Relaxed structures: amorphous Si61Mg39 oxynitride with 30% N

A learned potential made each cell by melting and quenching, and DFT then relaxed it at 0 K.

A cell of the glass, with its volume free (Mg17N18O42Si26), relaxed in r2SCAN+rVV10:
103
Lattice="10.6138 0 0 0 10.6138 0 0 0 10.6138" pbc="T T T"
Si 8.923 0.821 0.297
Mg 0.794 6.853 0.44
O 1.742 0.089 0.635
O 6.912 4.439 0.65
N 7.656 10.424 0.732
O 3.208 2.013 0.801
Mg 8.914 4.233 0.86
Si 1.508 1.699 1.05
O 9.714 6.081 1.205
Mg 6.172 8.44 1.203
Si 3.194 8.125 1.409
N 10.168 0.945 1.459
Mg 5.436 5.484 1.502
O 4.547 7.221 1.471
O 5.805 1.608 1.62
O 7.134 6.884 1.786
Mg 0.185 9.45 1.823
Si 6.855 0.49 2.105
Si 8.669 6.82 2.139
N 1.675 7.693 2.124
O 3.549 9.49 2.293
O 3.782 4.407 2.354
N 1.415 2.578 2.479
O 9.301 3.369 2.55
Si 9.514 1.773 2.815
O 9.341 8.253 2.762
Mg 4.614 2.438 2.872
Si 2.328 3.889 2.939
N 6.136 9.771 2.883
O 7.98 1.188 3.11
O 1.323 5.225 3.141
Si 4.551 9.966 3.472
O 8.871 6.056 3.632
Si 1.713 6.83 3.593
Mg 10.14 4.578 3.795
O 4.126 0.816 4.047
O 5.488 3.625 4.18
O 10.15 1.389 4.255
Si 9.469 7.47 4.316
O 2.766 3.451 4.491
Mg 4.033 5.037 4.452
N 3.053 6.813 4.574
O 0.416 7.226 4.553
Mg 6.76 8.962 4.656
Mg 1.194 2.235 4.763
O 4.681 8.914 4.8
Mg 8.597 1.489 5.424
N 8.4 7.97 5.41
O 0.084 3.818 5.474
Si 3.481 8.042 5.643
Si 5.916 3.629 5.722
O 6.624 2.032 5.844
Mg 3.792 1.353 5.929
O 2.328 9.204 5.869
N 7.583 10.358 5.944
O 7.391 4.325 6.013
O 5.144 5.296 5.979
O 1.789 1.072 6.348
Si 8.745 9.238 6.448
N 10.315 9.72 6.724
Si 6.471 0.675 6.76
O 4.711 3.026 6.842
Si 1.314 10.094 6.783
Si 10.214 3.819 7.001
O 4.972 0.16 7.055
N 4.013 7.618 7.224
N 9.455 2.332 7.313
Si 7.642 5.111 7.395
N 9.348 5.287 7.407
Si 4.949 6.182 7.356
N 6.651 6.504 7.689
O 0.981 3.79 8.03
O 8.276 8.772 8.033
O 7.184 0.981 8.257
Mg 1.398 1.688 8.281
Si 4.359 3.527 8.401
Mg 3.969 9.407 8.447
N 4.164 5.177 8.487
N 1.751 10.141 8.488
Si 8.659 1.713 8.616
O 7.226 4.072 8.588
Mg 10.13 9.168 8.729
O 3.193 2.351 8.802
Si 7.314 7.629 8.756
Si 9.787 6.007 8.874
O 0.492 6.914 8.881
Mg 2.718 6.55 9.005
O 9.511 0.443 9.364
O 8.508 6.787 9.53
N 5.321 2.818 9.679
Si 0.966 4.054 9.689
O 6.282 8.451 9.693
Mg 6.446 10.452 9.729
O 4.542 0.162 9.839
O 10.038 4.642 9.839
Si 6.85 3.39 10.042
Si 4.14 1.693 10.143
Si 1.703 9.536 10.087
N 8.284 2.372 10.207
O 0.943 2.509 10.244
O 1.89 5.174 10.333
N 2.856 8.312 10.317
O 0.21 8.884 10.537

A cell of the glass, with its volume free (Mg16N18O41Si26), relaxed in r2SCAN+rVV10:
101
Lattice="10.5563 0 0 0 10.5563 0 0 0 10.5563" pbc="T T T"
N 2.887 5.437 0.106
N 1.177 10.317 0.103
Mg 7.716 1.811 0.187
O 7.896 6.361 0.161
Mg 3.323 7.52 0.158
O 8.295 10.457 0.217
Mg 1.889 1.772 0.386
N 5.498 3.946 0.46
Si 1.413 4.812 0.611
Si 8.984 5.227 0.584
N 0.029 5.872 0.627
O 6.618 8.524 0.734
Mg 4.458 0.732 0.81
O 9.805 2.014 1.071
Si 7.79 9.462 1.348
Si 1.596 10.112 1.724
O 4.453 7.221 1.769
O 2.415 8.693 1.829
O 2.621 0.832 1.94
O 9.043 8.579 1.921
O 7.376 2.581 1.961
Si 5.935 3.316 1.987
O 1.421 4.283 2.247
O 4.833 2.179 2.271
O 8.754 4.948 2.264
O 7.131 10.329 2.571
Si 3.784 8.273 2.696
Mg 0.009 5.845 2.838
O 4.607 9.763 2.756
Mg 8.979 1.928 2.903
O 6.146 4.619 3.003
N 0.432 10.201 3.013
Si 9.943 8.861 3.269
Si 7.614 5.055 3.517
Mg 3.715 1.376 3.555
O 0.296 7.563 3.6
O 0.545 2.151 3.738
Si 1.305 3.608 3.732
Si 5.98 9.96 3.682
O 7.849 6.583 3.994
O 3.325 7.826 4.168
O 2.786 3.198 4.313
Si 0.932 0.613 4.399
O 5.532 0.762 4.538
O 0.504 4.758 4.523
N 6.219 8.644 4.649
N 8.915 9.173 4.572
O 2.509 0.36 4.691
O 8.035 4.058 4.722
N 8.485 1.442 4.91
Si 7.735 7.964 4.909
Mg 1.597 7.939 5.019
Si 9.082 0.024 5.611
Mg 4.644 7.892 5.593
Si 8.035 2.793 5.788
N 0.193 0.249 5.856
Si 3.077 3.266 5.969
O 4.19 4.464 6.018
Si 5.499 1.254 6.121
O 3.982 1.908 6.212
O 6.546 2.433 6.43
Mg 0.509 5.014 6.535
N 8.072 7.512 6.52
O 1.146 6.94 6.624
Mg 3.121 10.529 6.589
O 3.13 8.547 6.663
O 5.441 6.526 6.803
N 1.753 3.333 6.963
O 5.216 10.514 7.031
O 8.948 3.334 7.078
O 8.32 10.162 7.058
Mg 0.652 1.575 7.425
Si 4.532 5.233 7.395
Si 6.952 6.669 7.49
Si 2.343 7.463 7.61
O 3.216 6.099 7.833
Si 8.34 8.683 7.771
N 7.217 5.193 8.088
O 2.055 0.238 8.188
O 10.018 5.448 8.172
Si 8.688 4.495 8.302
N 4.573 4.187 8.739
N 6.91 8.085 8.654
O 9.597 8.628 8.78
Mg 2.511 3.68 8.855
Mg 5.581 10.166 8.911
O 10.031 1.607 9.031
N 1.941 8.071 9.131
Mg 0.076 7.017 9.316
Si 2.258 9.752 9.435
N 5.984 1.381 9.827
Si 5.064 2.766 9.755
Mg 9.925 10.335 9.769
O 3.52 2.218 10.042
N 8.795 3.876 9.999
O 5.235 6.589 9.998
O 3.853 9.739 9.994
Si 10.099 2.744 10.209
N 1.062 3.441 10.228
Si 6.698 7.324 10.197
Si 4.507 5.117 10.313

A cell of the glass, with its volume free (Mg17N18O42Si26), relaxed in r2SCAN+rVV10:
103
Lattice="10.7329 0 0 0 10.7329 0 0 0 10.7329" pbc="T T T"
O 7.354 1.687 0.001
O 0.886 9.466 0.036
N 0.5 3.375 0.065
O 2.165 1.094 0.178
Si 7.331 8.045 0.299
Si 2.296 10.207 0.427
N 8.657 3.975 0.495
O 8.875 7.668 0.523
Mg 1.419 5.315 0.554
O 4.554 6.666 0.748
N 5.589 4.149 0.784
Mg 4.32 8.748 1.054
Si 10.076 3.382 1.241
Mg 10.322 8.739 1.402
N 6.349 8.763 1.441
Mg 7.023 2.936 1.535
O 9.001 10.283 1.591
Si 5.328 5.476 1.747
O 1.876 6.692 1.846
N 2.952 9.892 1.955
O 9.794 1.995 2.066
O 10.645 4.507 2.329
O 6.591 6.307 2.497
Si 9.769 0.471 2.677
O 0.437 10.334 2.784
O 10.326 7.404 2.925
Si 6.371 7.947 2.9
O 4.426 4.966 3.031
O 6.406 2.823 3.255
Si 1.142 7.002 3.278
Si 1.972 9.846 3.318
O 1.427 2.761 3.541
O 4.969 8.048 3.725
Si 0.703 4.207 3.756
Si 5.1 3.519 3.859
Mg 8.798 6.861 3.901
O 7.518 8.353 3.989
Mg 3.536 6.67 4.057
N 1.907 8.302 4.116
Mg 4.559 0.431 4.176
O 9.118 0.601 4.162
N 3.992 2.359 4.241
N 1.547 5.584 4.268
N 2.468 0.185 4.56
Si 2.418 1.912 4.559
O 10.209 3.906 4.824
O 5.677 4.398 5.096
Mg 8.081 9.955 5.144
O 6.047 10.499 5.376
Mg 9.145 2.17 5.512
Mg 5.62 8.374 5.601
N 9.045 6.371 5.753
Mg 2.035 9.338 5.942
O 1.804 2.331 6.027
Si 9.762 4.883 6.145
N 4.127 6.428 6.107
Mg 2.125 5.415 6.322
Si 5.015 5.034 6.387
N 8.606 3.777 6.729
O 3.844 8.934 6.708
Si 6.464 0.552 6.797
N 8.124 0.687 6.806
O 5.774 2.006 6.926
O 3.951 3.908 7.03
N 7.356 8.303 7.004
O 10.59 1.405 7.078
N 0.356 5.097 7.235
Si 8.762 7.26 7.183
O 6.247 5.366 7.33
Si 1.594 1.366 7.359
O 3.399 1.237 7.524
Si 3.694 7.451 7.455
O 1.589 10.429 7.649
Si 4.423 2.475 7.673
Si 7.617 4.628 7.736
N 2.164 7.064 7.92
N 10.202 7.846 7.884
Si 9.291 1.002 7.99
O 5.795 10.313 7.997
Si 0.562 6.557 8.208
O 8.428 5.968 8.345
Si 6.426 8.785 8.323
Mg 3.684 10.182 8.317
O 1.569 2.41 8.699
Mg 0.017 3.75 8.733
N 5.011 7.748 8.687
Mg 0.271 9.407 8.876
O 9.243 2.363 8.993
O 7.114 3.787 9.039
O 9.48 10.606 9.11
O 4.707 2.606 9.264
O 4.492 5.227 9.341
O 7.218 9.101 9.745
O 0.273 5.931 9.754
Si 5.204 6.552 9.889
Si 8.078 2.934 10.001
O 3.493 9.677 10.168
Si 4.541 3.866 10.269
Mg 9.01 5.94 10.296
O 6.785 6.624 10.337
Si 1.83 2.533 10.353
Mg 8.21 10.696 10.617
O 2.959 3.705 10.731

A cell of the glass, with its volume free (Mg17N18O42Si26), relaxed in r2SCAN+rVV10:
103
Lattice="10.7794 0 0 0 10.7794 0 0 0 10.7794" pbc="T T T"
Si 9.998 7.051 0.015
O 6.25 7.5 0.252
O 1.757 10.057 0.271
Mg 3.9 3.932 0.448
O 0.639 6.393 0.447
O 5.083 10.413 0.389
O 0.98 1.757 0.52
Mg 8.409 1.605 0.697
Mg 1.823 7.995 0.74
O 3.689 1.798 0.841
N 9.361 10.494 0.802
N 7.505 4.428 0.906
N 6.486 1.837 1.224
O 9.019 7.752 1.246
Si 5.069 0.951 1.336
Mg 7.309 6.349 1.424
Si 2.189 2.08 1.585
O 2.325 3.68 1.755
Si 8.755 9.329 1.834
Si 6.528 3.424 1.884
O 5.022 4.023 2.048
O 7.107 9.301 2.059
Mg 0.551 10.437 2.14
O 0.877 8.52 2.407
N 1.911 0.968 2.809
O 4.656 0.571 2.902
O 6.864 6.936 3.215
O 9.412 10.002 3.173
Mg 3.512 4.015 3.282
O 7.097 3.333 3.436
Si 6.447 8.48 3.398
O 0.517 6.078 3.648
Si 3.281 0.792 3.747
Si 0.766 7.705 3.816
O 4.879 8.636 3.785
O 9.207 2.129 4.598
N 3.315 2.318 4.601
Si 8.175 3.394 4.632
N 8.994 4.851 4.633
O 3.903 5.32 4.567
O 7.434 9.014 4.586
N 2.217 7.79 4.677
N 10.078 8.124 4.716
Si 9.042 9.497 4.698
Si 10.63 5.063 4.798
Si 3.574 8.721 4.832
O 3.153 10.364 4.878
Mg 7.692 6.383 4.959
N 1.141 4.032 5.108
Si 1.72 2.565 5.527
Mg 2.175 5.88 5.516
O 0.638 1.358 5.737
Si 9.77 1.338 5.924
Si 4.688 5.329 5.944
N 9.209 10.56 5.939
O 7.33 3.202 6.032
O 6.032 6.19 6.031
Si 4.194 2.392 6.084
O 5.127 1.091 6.204
O 0.076 6.068 6.203
Si 9.968 7.455 6.294
O 4.12 8.59 6.373
O 4.95 3.773 6.535
N 8.36 7.419 6.783
Mg 6.011 8.032 6.888
N 2.725 2.284 6.966
O 3.57 5.776 7.042
O 6.614 9.852 7.129
Mg 3.118 10.38 7.052
O 10.739 8.518 7.28
N 9.327 2.238 7.4
Mg 8.447 9.463 7.446
Si 5.827 0.385 7.537
Si 7.68 2.859 7.588
Mg 3.337 7.457 7.954
O 6.738 1.602 8.136
Mg 8.066 6.052 8.177
O 2.209 9.166 8.403
O 4.549 10.708 8.401
Si 2.398 2.541 8.592
N 7.313 4.205 8.639
Mg 5.093 4.463 8.618
O 1.471 6.728 8.629
O 5.249 7.438 8.636
Si 0.862 8.228 8.587
O 0.826 3.107 8.813
Si 10.117 2.167 8.911
O 2.39 1.028 9.237
N 10.564 0.478 9.273
O 3.461 3.481 9.307
O 8.142 9.697 9.385
Mg 0.605 5.175 9.573
N 9.206 5.817 9.889
N 10.538 8.49 9.912
Mg 3.589 9.944 9.969
Si 9.621 9.981 9.99
N 9.235 2.861 10.139
Si 1.2 0.548 10.231
Si 8.281 4.284 10.187
Si 4.93 7.055 10.205
O 4.671 5.471 10.273
O 3.591 7.934 10.583
Mg 6.618 9.378 10.681

A cell of the glass, with its volume free (Mg17N18O42Si26), relaxed in r2SCAN+rVV10:
103
Lattice="10.6106 0 0 0 10.6106 0 0 0 10.6106" pbc="T T T"
Si 3.512 1.554 0.027
Si 7.351 6.976 0.079
O 8.354 5.717 0.22
N 3.92 10.437 0.203
N 8.356 8.302 0.272
Mg 0.773 0.705 0.407
Si 6.079 2.772 0.407
Mg 3.559 4.121 0.705
O 8.877 3.447 1.043
Si 8.583 9.807 0.993
O 6.241 1.383 1.147
O 6.099 6.858 1.187
Si 4.397 7.103 1.216
Mg 9.806 6.564 1.453
O 1.866 9.842 1.509
O 3.167 2.155 1.598
N 0.569 4.885 1.633
O 10.092 9.951 1.611
O 5.65 3.924 1.69
O 3.586 5.8 1.677
O 0.391 2.034 1.782
Si 3.521 9.854 1.801
Si 10.248 3.464 1.898
N 3.95 8.312 2.205
O 7.658 9.959 2.355
Si 0.693 9.281 2.536
N 0.383 7.656 2.753
Mg 6.077 0.692 2.865
N 4.048 0.157 3.117
Mg 1.946 6.167 3.122
O 8.613 6.658 3.139
Si 3.39 1.709 3.205
Si 5.758 3.683 3.318
Mg 6.711 6.769 3.259
O 9.785 3.415 3.54
Mg 0.384 1.451 3.677
N 6.957 2.62 3.736
O 9.08 1.015 3.756
O 0.915 10.151 3.849
N 4.343 2.971 3.938
Si 8.237 10.235 3.909
Si 9.797 7.399 3.986
Si 8.538 2.563 4.142
O 5.982 5.134 4.2
Mg 3.902 8.627 4.219
O 5.824 8.087 4.317
N 2.165 1.916 4.391
O 9.068 8.936 4.445
O 2.509 4.887 4.682
N 6.859 0.001 4.775
O 2.376 7.63 4.828
Si 2.976 3.263 5.026
N 10.375 6.793 5.425
Si 6.185 9.201 5.429
Mg 1.557 0.088 5.594
Mg 6.414 1.916 5.704
O 8.568 2.652 5.799
Si 5.865 5.151 5.913
O 4.618 9.626 5.939
O 10.559 1.026 6.016
Si 1.254 7.471 6.018
Si 2.939 5.241 6.34
O 4.468 5.907 6.287
O 6.011 3.685 6.513
O 7.086 6.049 6.497
Mg 9.243 8.631 6.547
O 7.089 8.627 6.594
N 3.115 3.576 6.694
Si 9.835 2.204 6.798
N 0.797 8.924 6.826
O 0.244 3.394 7.147
N 1.823 6.234 7.147
Si 4.298 0.001 7.247
O 5.37 1.198 7.247
Mg 10.413 5.326 7.177
N 2.651 0.323 7.44
Si 7.846 6.176 7.923
O 9.177 7.103 7.873
Mg 1.991 2.529 8.023
Si 1.475 9.813 8.097
O 9.156 1.661 8.198
Mg 5.661 2.942 8.33
O 8.472 4.775 8.349
O 8.599 9.651 8.254
Mg 6.819 8.953 8.428
O 4.897 9.545 8.493
Si 9.338 0.261 8.99
O 2.436 8.746 9.009
Mg 2.281 6.709 9.099
O 6.832 6.946 9.08
N 0.297 10.266 9.257
Mg 9.944 8.175 9.363
Si 3.856 9.162 9.711
N 7.076 3.38 9.822
O 10.283 4.181 9.766
O 2.086 1.734 9.893
O 2.279 4.887 9.955
N 4.577 2.722 10.089
Si 8.571 4.13 10.088
O 0.483 6.72 10.199
O 4.17 7.611 10.234
O 8.62 0.387 10.482
Si 0.776 5.089 10.554
